Relaxed structures from a DFT study of Li in place of Zn at the 180° domain wall on (10-10) in wurtzite ZnO

They can include metastable forms and reference structures, such as a clean host or a free molecule. Learned potentials proposed many of the starting structures, and made any amorphous part.

The defect with the wall at one place (LiO108Zn107, charge -1), relaxed in r2SCAN+rVV10:
216
Lattice="10.3901 0 0 0 9.6779 0 0.0026 1.6118 25.273" pbc="T T T"
O 2.956 2.331 0.976
Zn 4.983 2.331 0.983
O 8.149 2.331 0.972
Zn 10.177 2.331 0.982
O 2.957 5.556 0.977
Zn 4.984 5.556 0.983
O 8.149 5.556 0.969
Zn 10.178 5.557 0.979
O 2.956 8.782 0.977
Zn 4.984 8.782 0.983
O 8.149 8.782 0.972
Zn 10.177 8.782 0.982
O 0.377 0.717 1.904
Zn 2.353 0.718 1.876
O 5.573 0.717 1.905
Zn 7.55 0.718 1.875
O 0.377 3.944 1.904
Zn 2.353 3.943 1.877
O 5.574 3.943 1.905
Zn 7.55 3.944 1.874
O 0.377 7.168 1.904
Zn 2.353 7.169 1.877
O 5.574 7.169 1.905
Zn 7.55 7.168 1.874
O 2.967 0.717 3.756
Zn 4.937 0.717 3.766
O 8.161 0.717 3.755
Zn 10.132 0.717 3.766
O 2.967 3.943 3.757
Zn 4.937 3.944 3.766
O 8.162 3.944 3.755
Zn 10.132 3.944 3.766
O 2.967 7.169 3.757
Zn 4.937 7.169 3.767
O 8.162 7.169 3.755
Zn 10.132 7.169 3.766
O 0.369 2.33 4.692
Zn 2.339 2.33 4.676
O 5.564 2.33 4.692
Zn 7.534 2.331 4.676
O 0.369 5.556 4.692
Zn 2.339 5.556 4.677
O 5.564 5.556 4.692
Zn 7.534 5.556 4.677
O 0.368 8.782 4.692
Zn 2.339 8.782 4.677
O 5.564 8.782 4.692
Zn 7.534 8.782 4.676
O 2.975 2.33 6.542
O 8.169 2.33 6.542
O 2.975 5.556 6.542
O 8.169 5.556 6.543
O 2.975 8.782 6.542
O 8.169 8.782 6.543
Zn 4.951 2.33 6.568
Zn 10.145 2.33 6.567
Zn 4.951 5.556 6.568
Zn 10.145 5.556 6.568
Zn 4.951 8.782 6.568
Zn 10.145 8.783 6.568
O 0.355 0.717 7.474
Zn 2.382 0.717 7.459
O 5.552 0.717 7.474
Zn 7.579 0.717 7.462
O 0.355 3.943 7.475
Zn 2.382 3.943 7.458
O 5.552 3.943 7.474
Zn 7.58 3.943 7.462
O 0.355 7.169 7.473
Zn 2.382 7.169 7.458
O 5.553 7.169 7.474
Zn 7.581 7.169 7.462
Zn 0.4 0.718 9.445
O 2.427 0.717 9.415
Zn 5.596 0.717 9.444
O 7.621 0.717 9.419
Zn 0.401 3.941 9.445
O 2.427 3.942 9.415
Zn 5.596 3.942 9.444
O 7.622 3.942 9.419
Zn 0.4 7.169 9.444
O 2.426 7.168 9.414
Zn 5.597 7.169 9.444
O 7.623 7.169 9.42
Zn 3.021 2.329 10.339
O 4.997 2.33 10.346
Zn 8.218 2.33 10.345
O 10.193 2.329 10.349
Zn 3.023 5.556 10.336
O 4.999 5.556 10.345
Zn 8.219 5.555 10.344
O 10.194 5.556 10.345
Zn 3.023 8.781 10.336
O 4.999 8.781 10.345
Zn 8.219 8.783 10.344
O 10.194 8.781 10.345
Zn 0.424 2.329 12.235
O 2.396 2.329 12.195
Zn 5.626 2.329 12.225
O 7.594 2.329 12.204
Zn 0.431 5.552 12.227
O 2.401 5.556 12.195
Zn 5.626 5.553 12.225
O 7.595 5.553 12.204
Zn 0.431 8.785 12.227
O 2.401 8.78 12.195
Zn 5.626 8.783 12.225
O 7.595 8.783 12.204
Zn 3.013 3.94 13.144
O 4.988 3.943 13.131
O 10.186 3.947 13.136
Zn 3.018 7.168 13.14
O 4.992 7.168 13.132
Zn 8.215 7.168 13.147
O 10.186 7.168 13.128
Zn 3.013 10.396 13.145
O 4.988 10.394 13.131
O 10.186 10.39 13.136
Zn 8.216 3.94 13.158
Zn 8.216 10.397 13.158
Zn 0.4 3.913 15.042
O 2.381 3.948 14.986
Zn 5.599 3.933 15.014
O 7.567 3.939 15.001
Zn 0.414 7.169 15.01
O 2.388 7.168 14.99
Zn 5.606 7.168 15.012
O 7.577 7.168 14.997
Zn 0.401 10.423 15.042
O 2.381 10.388 14.986
Zn 5.599 10.402 15.014
O 7.567 10.397 15.002
O 4.949 2.329 15.921
O 10.167 2.329 15.929
Zn 8.201 5.549 15.939
Zn 2.997 5.55 15.936
O 4.973 5.555 15.927
O 10.169 5.561 15.918
Zn 2.997 8.786 15.936
O 4.974 8.78 15.927
Zn 8.201 8.787 15.939
O 10.169 8.775 15.918
Zn 2.955 2.329 15.966
Zn 8.237 2.329 15.961
Li 0.401 2.329 17.791
O 2.361 2.329 17.791
Zn 5.562 2.329 17.793
O 7.525 2.329 17.792
Zn 0.394 5.516 17.798
Zn 5.594 5.546 17.798
O 2.376 5.562 17.79
O 7.563 5.551 17.794
Zn 0.394 8.82 17.799
O 2.376 8.773 17.79
Zn 5.594 8.789 17.799
O 7.563 8.784 17.794
Zn 2.954 3.913 18.701
O 4.948 3.947 18.727
Zn 8.239 3.92 18.701
O 10.169 3.939 18.717
Zn 2.998 7.168 18.716
O 4.974 7.167 18.725
Zn 8.21 7.168 18.706
O 10.177 7.168 18.707
Zn 2.955 10.422 18.702
O 4.948 10.387 18.727
Zn 8.239 10.415 18.702
O 10.169 10.397 18.718
Zn 0.402 3.927 20.534
Zn 0.401 10.408 20.535
O 2.382 3.944 20.598
Zn 5.602 3.94 20.568
O 7.571 3.94 20.58
Zn 0.405 7.167 20.564
O 2.383 7.167 20.591
Zn 5.612 7.168 20.577
O 7.585 7.168 20.583
O 2.382 10.39 20.598
Zn 5.601 10.395 20.569
O 7.57 10.396 20.58
Zn 3.012 2.328 21.494
O 4.985 2.329 21.52
Zn 8.216 2.329 21.487
O 10.181 2.329 21.527
Zn 8.223 5.546 21.483
Zn 3.017 5.552 21.495
O 4.989 5.556 21.52
O 10.189 5.552 21.516
Zn 3.017 8.782 21.495
O 4.989 8.778 21.52
Zn 8.223 8.789 21.484
O 10.189 8.783 21.516
Zn 0.423 2.329 23.373
O 2.399 2.329 23.382
Zn 5.617 2.329 23.374
O 7.592 2.329 23.374
Zn 0.423 5.553 23.368
O 2.4 5.556 23.38
Zn 5.621 5.555 23.375
O 7.595 5.555 23.369
Zn 0.423 8.783 23.368
O 2.4 8.78 23.38
Zn 5.62 8.781 23.375
O 7.595 8.781 23.369
Zn 2.998 3.942 24.276
O 5.025 3.943 24.302
Zn 8.196 3.942 24.27
O 10.22 3.943 24.303
Zn 2.998 7.168 24.277
O 5.025 7.168 24.302
Zn 8.198 7.168 24.266
O 10.222 7.168 24.299
Zn 2.998 10.393 24.276
O 5.024 10.393 24.302
Zn 8.195 10.394 24.27
O 10.22 10.393 24.303

The defect with the wall at one place (LiO108Zn107, charge -1), relaxed in r2SCAN+rVV10:
216
Lattice="10.3901 0 0 0 9.6779 0 0.0026 1.6118 25.273" pbc="T T T"
O 2.93 2.329 0.981
Zn 4.956 2.329 1.005
O 8.126 2.329 0.975
Zn 10.152 2.329 1.005
O 2.931 5.556 0.98
Zn 4.957 5.556 1.004
O 8.126 5.555 0.976
Zn 10.152 5.556 1.006
O 2.931 8.78 0.98
Zn 4.957 8.78 1.005
O 8.126 8.781 0.976
Zn 10.153 8.78 1.006
O 0.359 0.716 1.906
Zn 2.334 0.715 1.905
O 5.554 0.716 1.906
Zn 7.53 0.716 1.898
O 0.359 3.942 1.906
Zn 2.334 3.943 1.905
O 5.554 3.942 1.906
Zn 7.53 3.942 1.897
O 0.359 7.168 1.91
Zn 2.335 7.168 1.906
O 5.555 7.168 1.907
Zn 7.532 7.168 1.9
O 2.958 0.714 3.765
Zn 4.927 0.714 3.786
O 8.153 0.717 3.756
Zn 10.123 0.712 3.788
O 2.958 3.944 3.765
Zn 4.927 3.944 3.786
O 8.153 3.941 3.756
Zn 10.123 3.946 3.789
O 2.959 7.168 3.765
Zn 4.928 7.168 3.787
O 8.158 7.168 3.757
Zn 10.129 7.168 3.796
O 0.367 2.329 4.689
Zn 2.339 2.329 4.708
O 5.562 2.329 4.693
Zn 7.536 2.329 4.701
O 0.368 5.551 4.697
Zn 2.337 5.557 4.719
O 5.566 5.555 4.692
Zn 7.541 5.557 4.706
O 0.368 8.785 4.697
Zn 2.337 8.778 4.72
O 5.566 8.781 4.692
Zn 7.541 8.779 4.705
O 8.174 5.549 6.547
O 8.174 8.787 6.546
O 2.978 2.329 6.558
Zn 4.949 2.329 6.573
O 8.166 2.329 6.55
Zn 10.141 2.329 6.571
O 2.987 5.559 6.562
Zn 4.955 5.564 6.575
Zn 10.154 5.584 6.603
O 2.988 8.778 6.562
Zn 4.956 8.772 6.576
Zn 10.154 8.752 6.603
O 0.386 0.722 7.479
Zn 2.354 0.711 7.499
O 5.582 0.716 7.487
Zn 7.558 0.712 7.496
O 0.386 3.936 7.479
Zn 2.354 3.948 7.499
O 5.581 3.942 7.487
Zn 7.558 3.947 7.497
O 0.388 7.168 7.49
Zn 2.318 7.168 7.522
O 5.607 7.168 7.481
Zn 7.6 7.169 7.526
O 2.993 0.713 9.354
Zn 4.961 0.707 9.359
O 8.18 0.722 9.35
Zn 10.162 0.677 9.359
O 2.992 3.946 9.354
O 8.179 3.934 9.35
Zn 4.961 3.95 9.359
Zn 10.161 3.982 9.359
O 3.031 7.168 9.352
Zn 4.994 7.168 9.353
O 8.194 7.167 9.351
Li 10.154 7.168 9.351
O 0.379 2.329 10.267
Zn 2.346 2.33 10.265
O 5.582 2.329 10.284
Zn 7.558 2.329 10.276
O 5.607 5.549 10.287
O 0.387 5.559 10.278
Zn 2.317 5.577 10.261
Zn 7.601 5.583 10.262
O 0.387 8.777 10.277
Zn 2.317 8.76 10.261
O 5.608 8.787 10.287
Zn 7.602 8.751 10.261
O 2.971 2.329 12.142
Zn 4.944 2.329 12.137
O 8.173 2.329 12.15
Zn 10.151 2.329 12.123
O 2.985 5.557 12.139
Zn 4.955 5.556 12.128
Zn 10.155 5.57 12.094
O 2.985 8.779 12.14
Zn 4.955 8.779 12.128
Zn 10.155 8.767 12.094
O 8.174 5.551 12.158
O 8.174 8.783 12.157
Zn 2.333 3.95 13.043
Zn 2.34 7.168 13.046
Zn 2.333 10.386 13.043
O 0.367 3.944 13.075
O 5.567 3.94 13.079
Zn 7.539 3.944 13.055
O 0.375 7.168 13.086
O 5.571 7.168 13.08
Zn 7.544 7.168 13.054
O 0.367 10.391 13.075
O 5.567 10.396 13.079
Zn 7.539 10.392 13.055
O 2.961 3.942 14.929
Zn 4.936 3.942 14.935
O 8.157 3.941 14.94
Zn 10.133 3.944 14.928
O 2.964 7.168 14.933
Zn 4.939 7.168 14.934
O 8.157 7.168 14.942
Zn 10.133 7.168 14.932
O 2.961 10.394 14.929
Zn 4.936 10.394 14.935
O 8.157 10.395 14.939
Zn 10.133 10.393 14.928
Zn 2.359 2.329 15.826
Zn 7.558 2.329 15.837
Zn 2.361 5.555 15.83
Zn 7.558 5.554 15.836
Zn 2.36 8.781 15.83
Zn 7.559 8.781 15.836
O 0.335 2.329 15.859
O 5.531 2.329 15.862
O 0.337 5.554 15.863
O 5.532 5.554 15.862
O 0.336 8.782 15.863
O 5.532 8.781 15.862
Zn 0.376 2.329 17.812
O 2.405 2.329 17.802
Zn 5.57 2.329 17.816
O 7.597 2.329 17.81
Zn 0.377 5.554 17.815
O 2.405 5.554 17.805
Zn 5.57 5.554 17.816
O 7.598 5.554 17.809
Zn 0.377 8.781 17.815
O 2.405 8.781 17.805
Zn 5.571 8.781 17.816
O 7.598 8.781 17.809
Zn 3.004 3.941 18.707
O 4.98 3.941 18.738
Zn 8.201 3.941 18.71
O 10.177 3.941 18.738
Zn 3.005 7.168 18.707
O 4.981 7.168 18.738
Zn 8.201 7.168 18.709
O 10.177 7.168 18.738
Zn 3.004 10.395 18.707
O 4.98 10.393 18.738
Zn 8.201 10.394 18.71
O 10.177 10.395 18.737
Zn 0.423 3.941 20.6
O 2.393 3.941 20.588
Zn 5.617 3.941 20.6
O 7.588 3.941 20.59
Zn 0.423 7.167 20.599
O 2.393 7.167 20.588
Zn 5.618 7.167 20.6
O 7.588 7.167 20.589
Zn 0.423 10.394 20.599
O 2.393 10.394 20.588
Zn 5.617 10.393 20.6
O 7.588 10.393 20.59
Zn 3.021 2.328 21.51
O 4.991 2.328 21.526
Zn 8.216 2.328 21.51
O 10.186 2.328 21.526
Zn 3.02 5.554 21.51
O 4.991 5.554 21.525
Zn 8.216 5.554 21.51
O 10.186 5.554 21.525
Zn 3.02 8.78 21.51
O 4.991 8.78 21.525
Zn 8.216 8.78 21.51
O 10.186 8.78 21.525
Zn 0.41 2.328 23.402
O 2.385 2.328 23.377
Zn 5.604 2.328 23.402
O 7.58 2.328 23.376
Zn 0.41 5.554 23.401
O 2.386 5.554 23.377
Zn 5.604 5.554 23.401
O 7.58 5.554 23.375
Zn 0.41 8.78 23.401
O 2.386 8.78 23.376
Zn 5.604 8.78 23.401
O 7.58 8.78 23.375
Zn 2.975 3.941 24.296
O 5.003 3.941 24.308
Zn 8.172 3.941 24.292
O 10.199 3.941 24.307
Zn 2.975 7.167 24.296
O 5.003 7.167 24.308
Zn 8.173 7.167 24.292
O 10.2 7.167 24.308
Zn 2.975 10.393 24.296
O 5.003 10.393 24.308
Zn 8.172 10.393 24.293
O 10.2 10.393 24.308

The defect with the wall at one place (LiO108Zn107, charge -1), relaxed in r2SCAN+rVV10:
216
Lattice="10.3901 0 0 0 9.6779 0 0.0026 1.6118 25.273" pbc="T T T"
O 2.94 2.33 0.97
Zn 4.967 2.33 0.994
O 8.133 2.33 0.971
Zn 10.16 2.33 0.995
O 2.939 5.556 0.97
Zn 4.967 5.556 0.994
O 8.133 5.556 0.971
Zn 10.161 5.557 0.994
O 2.939 8.782 0.97
Zn 4.966 8.782 0.994
O 8.134 8.782 0.97
Zn 10.161 8.782 0.994
O 0.363 0.717 1.904
Zn 2.339 0.717 1.885
O 5.559 0.717 1.904
Zn 7.535 0.717 1.887
O 0.363 3.943 1.903
Zn 2.339 3.943 1.884
O 5.559 3.943 1.903
Zn 7.535 3.943 1.887
O 0.363 7.169 1.904
Zn 2.339 7.17 1.885
O 5.559 7.169 1.904
Zn 7.535 7.169 1.887
O 2.955 0.716 3.752
Zn 4.925 0.716 3.778
O 8.149 0.716 3.755
Zn 10.12 0.716 3.779
O 2.955 3.943 3.752
Zn 4.925 3.943 3.777
O 8.149 3.943 3.756
Zn 10.12 3.943 3.778
O 2.955 7.169 3.752
Zn 4.925 7.17 3.778
O 8.149 7.17 3.755
Zn 10.12 7.17 3.779
O 0.358 2.33 4.689
Zn 2.328 2.329 4.685
O 5.555 2.33 4.689
Zn 7.525 2.329 4.691
O 0.358 5.556 4.689
Zn 2.328 5.557 4.685
O 5.556 5.556 4.689
Zn 7.526 5.557 4.691
O 0.357 8.782 4.693
Zn 2.327 8.782 4.687
O 5.555 8.782 4.69
Zn 7.526 8.782 4.693
O 2.97 2.329 6.538
O 8.162 2.328 6.547
O 2.97 5.556 6.538
O 8.162 5.558 6.547
O 2.967 8.782 6.539
O 8.163 8.782 6.547
Zn 4.945 2.329 6.576
Zn 10.14 2.326 6.579
Zn 4.944 5.557 6.576
Zn 10.14 5.559 6.579
Zn 4.942 8.782 6.578
Zn 10.142 8.782 6.588
O 0.352 0.719 7.474
Zn 2.374 0.717 7.469
O 5.546 0.717 7.471
Zn 7.576 0.715 7.482
O 0.354 3.943 7.465
Zn 2.379 3.943 7.463
O 5.547 3.943 7.471
Zn 7.576 3.943 7.472
O 0.352 7.166 7.474
Zn 2.374 7.169 7.469
O 5.547 7.169 7.471
Zn 7.577 7.172 7.482
O 2.422 0.721 9.412
Zn 5.573 0.708 9.45
O 7.593 0.713 9.431
Zn 0.394 3.942 9.443
O 2.421 3.942 9.413
Zn 5.585 3.943 9.447
O 7.608 3.943 9.424
O 2.422 7.164 9.412
Zn 5.574 7.178 9.45
O 7.593 7.173 9.431
Zn 0.39 0.688 9.472
Zn 0.39 7.197 9.472
Zn 3.004 2.327 10.342
O 4.982 2.332 10.344
Zn 8.209 2.323 10.342
O 10.18 2.333 10.331
Zn 3.005 5.558 10.341
O 4.982 5.554 10.344
Zn 8.21 5.563 10.342
O 10.18 5.552 10.331
O 4.957 8.782 10.34
O 10.177 8.781 10.341
Zn 2.962 8.781 10.377
Zn 8.244 8.782 10.363
Zn 0.407 2.29 12.216
O 2.386 2.337 12.203
Zn 5.609 2.322 12.218
O 7.575 2.327 12.205
O 2.386 5.548 12.202
Zn 0.408 5.595 12.216
Zn 5.609 5.565 12.217
O 7.574 5.56 12.205
Li 0.411 8.781 12.206
O 2.369 8.781 12.206
Zn 5.578 8.782 12.213
O 7.537 8.782 12.204
Zn 3.004 3.942 13.128
O 4.981 3.943 13.136
Zn 8.216 3.944 13.117
O 10.184 3.942 13.116
Zn 2.961 7.198 13.113
O 4.955 7.163 13.138
Zn 8.246 7.191 13.113
O 10.176 7.172 13.127
Zn 2.961 10.365 13.113
O 4.955 10.401 13.138
Zn 8.246 10.375 13.113
O 10.176 10.39 13.127
Zn 0.404 7.184 14.944
Zn 0.404 10.38 14.944
Zn 0.407 3.943 14.974
O 2.384 3.942 15.002
Zn 5.615 3.943 14.988
O 7.587 3.943 14.993
O 2.384 7.166 15.009
Zn 5.604 7.17 14.98
O 7.572 7.171 14.991
O 2.384 10.398 15.009
Zn 5.604 10.394 14.98
O 7.572 10.393 14.991
Zn 3.011 2.327 15.914
O 4.987 2.332 15.931
Zn 8.218 2.322 15.902
O 10.187 2.326 15.926
Zn 3.011 5.558 15.914
O 4.987 5.554 15.931
Zn 8.218 5.564 15.902
O 10.187 5.558 15.926
Zn 3.007 8.782 15.913
O 4.983 8.782 15.931
Zn 8.211 8.782 15.905
O 10.18 8.781 15.937
Zn 0.425 2.328 17.771
O 2.399 2.331 17.796
Zn 5.622 2.329 17.778
O 7.595 2.329 17.785
Zn 0.424 5.558 17.771
O 2.399 5.554 17.796
Zn 5.622 5.556 17.778
O 7.595 5.556 17.785
Zn 0.425 8.782 17.775
O 2.398 8.781 17.798
Zn 5.619 8.782 17.777
O 7.591 8.781 17.789
Zn 3.027 3.943 18.71
O 5.001 3.942 18.725
Zn 8.225 3.943 18.701
O 10.196 3.942 18.723
Zn 3.026 7.168 18.709
O 5 7.168 18.726
Zn 8.223 7.169 18.704
O 10.195 7.167 18.727
Zn 3.026 10.395 18.709
O 5 10.395 18.725
Zn 8.223 10.395 18.704
O 10.195 10.395 18.727
Zn 0.432 3.943 20.577
O 2.406 3.942 20.586
Zn 5.628 3.943 20.579
O 7.602 3.942 20.578
Zn 0.432 7.168 20.579
O 2.406 7.168 20.586
Zn 5.628 7.169 20.579
O 7.601 7.168 20.581
Zn 0.432 10.395 20.579
O 2.406 10.395 20.586
Zn 5.628 10.395 20.579
O 7.601 10.395 20.581
Zn 3.036 2.33 21.501
O 5.006 2.33 21.519
Zn 8.231 2.33 21.497
O 10.2 2.33 21.519
Zn 3.035 5.555 21.501
O 5.005 5.555 21.519
Zn 8.231 5.555 21.497
O 10.2 5.555 21.519
Zn 3.035 8.781 21.501
O 5.005 8.782 21.519
Zn 8.231 8.781 21.498
O 10.2 8.781 21.519
Zn 0.423 2.33 23.388
O 2.399 2.329 23.371
Zn 5.619 2.329 23.388
O 7.595 2.33 23.368
Zn 0.423 5.555 23.389
O 2.399 5.555 23.371
Zn 5.619 5.555 23.388
O 7.595 5.555 23.368
Zn 0.423 8.781 23.388
O 2.399 8.781 23.371
Zn 5.618 8.781 23.388
O 7.595 8.781 23.369
Zn 2.992 3.942 24.281
O 5.019 3.942 24.303
Zn 8.187 3.942 24.281
O 10.213 3.942 24.304
Zn 2.992 7.168 24.281
O 5.019 7.168 24.303
Zn 8.187 7.168 24.281
O 10.213 7.168 24.303
Zn 2.992 10.394 24.281
O 5.019 10.394 24.303
Zn 8.187 10.394 24.28
O 10.213 10.394 24.303

The defect with the wall at one place (LiO108Zn107, charge -1), relaxed in r2SCAN+rVV10:
216
Lattice="10.3901 0 0 0 9.6779 0 0.0026 1.6118 25.273" pbc="T T T"
O 2.93 2.33 0.971
Zn 4.957 2.33 0.996
O 8.124 2.33 0.968
Zn 10.152 2.33 0.994
O 2.93 5.556 0.971
Zn 4.957 5.556 0.996
O 8.124 5.556 0.968
Zn 10.152 5.557 0.994
O 2.93 8.782 0.971
Zn 4.957 8.782 0.996
O 8.124 8.782 0.968
Zn 10.152 8.782 0.993
O 0.352 0.717 1.904
Zn 2.328 0.717 1.886
O 5.548 0.717 1.906
Zn 7.524 0.717 1.884
O 0.352 3.943 1.903
Zn 2.329 3.943 1.887
O 5.547 3.943 1.906
Zn 7.524 3.944 1.883
O 0.352 7.17 1.904
Zn 2.328 7.17 1.886
O 5.548 7.169 1.906
Zn 7.524 7.17 1.884
O 2.938 0.717 3.755
Zn 4.908 0.717 3.777
O 8.133 0.717 3.753
Zn 10.103 0.716 3.776
O 2.938 3.943 3.756
Zn 4.907 3.943 3.777
O 8.132 3.943 3.753
Zn 10.103 3.943 3.774
O 2.938 7.17 3.755
Zn 4.908 7.17 3.777
O 8.133 7.17 3.753
Zn 10.103 7.17 3.776
O 0.341 2.331 4.687
Zn 2.313 2.329 4.695
O 5.535 2.33 4.692
Zn 7.508 2.33 4.692
O 0.341 5.556 4.688
Zn 2.313 5.558 4.695
O 5.535 5.557 4.692
Zn 7.508 5.557 4.692
O 0.34 8.782 4.692
Zn 2.312 8.782 4.696
O 5.537 8.782 4.693
Zn 7.51 8.782 4.694
O 2.939 2.327 6.55
O 8.132 2.33 6.546
O 2.939 5.559 6.55
O 8.132 5.556 6.546
O 2.94 8.782 6.548
O 8.135 8.782 6.548
Zn 4.911 2.328 6.571
Zn 10.106 2.328 6.567
Zn 4.911 5.559 6.571
Zn 10.106 5.558 6.567
Zn 4.912 8.782 6.572
Zn 10.11 8.782 6.576
O 0.341 0.722 7.477
Zn 2.308 0.713 7.497
O 5.54 0.718 7.485
Zn 7.511 0.716 7.491
O 0.344 3.943 7.474
Zn 2.313 3.943 7.484
O 5.539 3.943 7.482
Zn 7.509 3.943 7.485
O 0.341 7.164 7.477
Zn 2.308 7.174 7.497
O 5.54 7.169 7.485
Zn 7.51 7.171 7.491
O 2.95 0.707 9.342
O 8.149 0.719 9.338
O 2.958 3.943 9.334
O 8.146 3.943 9.338
O 2.95 7.179 9.342
O 8.149 7.168 9.338
Zn 4.918 0.709 9.374
Zn 10.136 0.694 9.39
Zn 4.931 3.943 9.371
Zn 10.126 3.943 9.364
Zn 4.918 7.177 9.374
Zn 10.136 7.192 9.39
O 0.341 2.336 10.254
Zn 2.362 2.325 10.255
O 5.534 2.328 10.266
Zn 7.564 2.326 10.263
O 0.341 5.551 10.254
Zn 2.362 5.561 10.255
O 5.534 5.559 10.266
Zn 7.564 5.56 10.263
O 0.32 8.782 10.266
Zn 2.29 8.782 10.302
O 5.545 8.782 10.26
Zn 7.577 8.782 10.278
Zn 0.381 2.29 12.23
O 2.418 2.337 12.209
Zn 5.582 2.321 12.236
O 7.603 2.323 12.219
O 2.417 5.548 12.209
Zn 0.381 5.595 12.23
Zn 5.582 5.564 12.236
O 7.603 5.562 12.219
Li 0.427 8.781 12.227
O 2.455 8.781 12.215
Zn 5.534 8.781 12.231
O 7.552 8.782 12.229
Zn 3.011 3.942 13.118
O 4.99 3.943 13.142
Zn 8.223 3.943 13.107
O 10.193 3.942 13.118
Zn 2.975 7.183 13.112
O 4.968 7.159 13.149
Zn 8.265 7.193 13.101
O 10.198 7.181 13.129
Zn 2.975 10.38 13.112
O 4.969 10.404 13.149
Zn 8.265 10.37 13.101
O 10.198 10.383 13.129
Zn 0.427 3.942 14.977
O 2.401 3.942 15
Zn 5.634 3.942 14.995
O 7.603 3.942 14.992
Zn 0.423 7.183 14.951
O 2.401 7.164 15.011
Zn 5.63 7.169 14.988
O 7.595 7.17 14.99
Zn 0.422 10.379 14.951
O 2.4 10.398 15.012
Zn 5.63 10.393 14.988
O 7.595 10.393 14.99
Zn 3.027 2.328 15.914
O 5.003 2.331 15.932
Zn 8.234 2.322 15.901
O 10.203 2.327 15.925
Zn 3.027 5.556 15.914
O 5.003 5.553 15.932
Zn 8.234 5.562 15.901
O 10.203 5.557 15.925
Zn 3.024 8.781 15.911
O 5 8.781 15.931
Zn 8.228 8.781 15.903
O 10.197 8.781 15.939
Zn 0.438 2.328 17.772
O 2.412 2.331 17.796
Zn 5.636 2.329 17.78
O 7.608 2.329 17.783
Zn 0.438 5.557 17.772
O 2.412 5.553 17.796
Zn 5.636 5.555 17.78
O 7.608 5.555 17.783
Zn 0.439 8.781 17.778
O 2.413 8.781 17.797
Zn 5.632 8.781 17.779
O 7.604 8.781 17.788
Zn 3.038 3.942 18.712
O 5.012 3.942 18.726
Zn 8.236 3.942 18.701
O 10.207 3.942 18.723
Zn 3.037 7.167 18.709
O 5.011 7.167 18.726
Zn 8.234 7.168 18.702
O 10.206 7.167 18.726
Zn 3.037 10.395 18.709
O 5.011 10.395 18.726
Zn 8.234 10.394 18.702
O 10.206 10.395 18.726
Zn 0.439 3.942 20.577
O 2.412 3.942 20.586
Zn 5.635 3.942 20.581
O 7.608 3.942 20.577
Zn 0.439 7.167 20.58
O 2.412 7.168 20.585
Zn 5.634 7.168 20.581
O 7.608 7.168 20.579
Zn 0.439 10.395 20.58
O 2.412 10.394 20.585
Zn 5.635 10.394 20.581
O 7.608 10.394 20.579
Zn 3.04 2.329 21.502
O 5.01 2.329 21.52
Zn 8.235 2.329 21.496
O 10.205 2.33 21.519
Zn 3.04 5.555 21.502
O 5.01 5.555 21.52
Zn 8.235 5.555 21.496
O 10.205 5.554 21.519
Zn 3.04 8.781 21.501
O 5.01 8.781 21.52
Zn 8.235 8.781 21.496
O 10.205 8.781 21.519
Zn 0.422 2.329 23.389
O 2.399 2.329 23.37
Zn 5.618 2.329 23.391
O 7.594 2.329 23.366
Zn 0.422 5.554 23.389
O 2.399 5.555 23.37
Zn 5.618 5.555 23.391
O 7.594 5.555 23.366
Zn 0.422 8.781 23.389
O 2.399 8.781 23.37
Zn 5.618 8.781 23.39
O 7.594 8.781 23.366
Zn 2.989 3.942 24.282
O 5.016 3.942 24.305
Zn 8.184 3.942 24.279
O 10.211 3.942 24.303
Zn 2.989 7.168 24.282
O 5.016 7.168 24.305
Zn 8.184 7.168 24.278
O 10.211 7.168 24.303
Zn 2.989 10.394 24.282
O 5.016 10.394 24.305
Zn 8.184 10.394 24.278
O 10.211 10.394 24.303
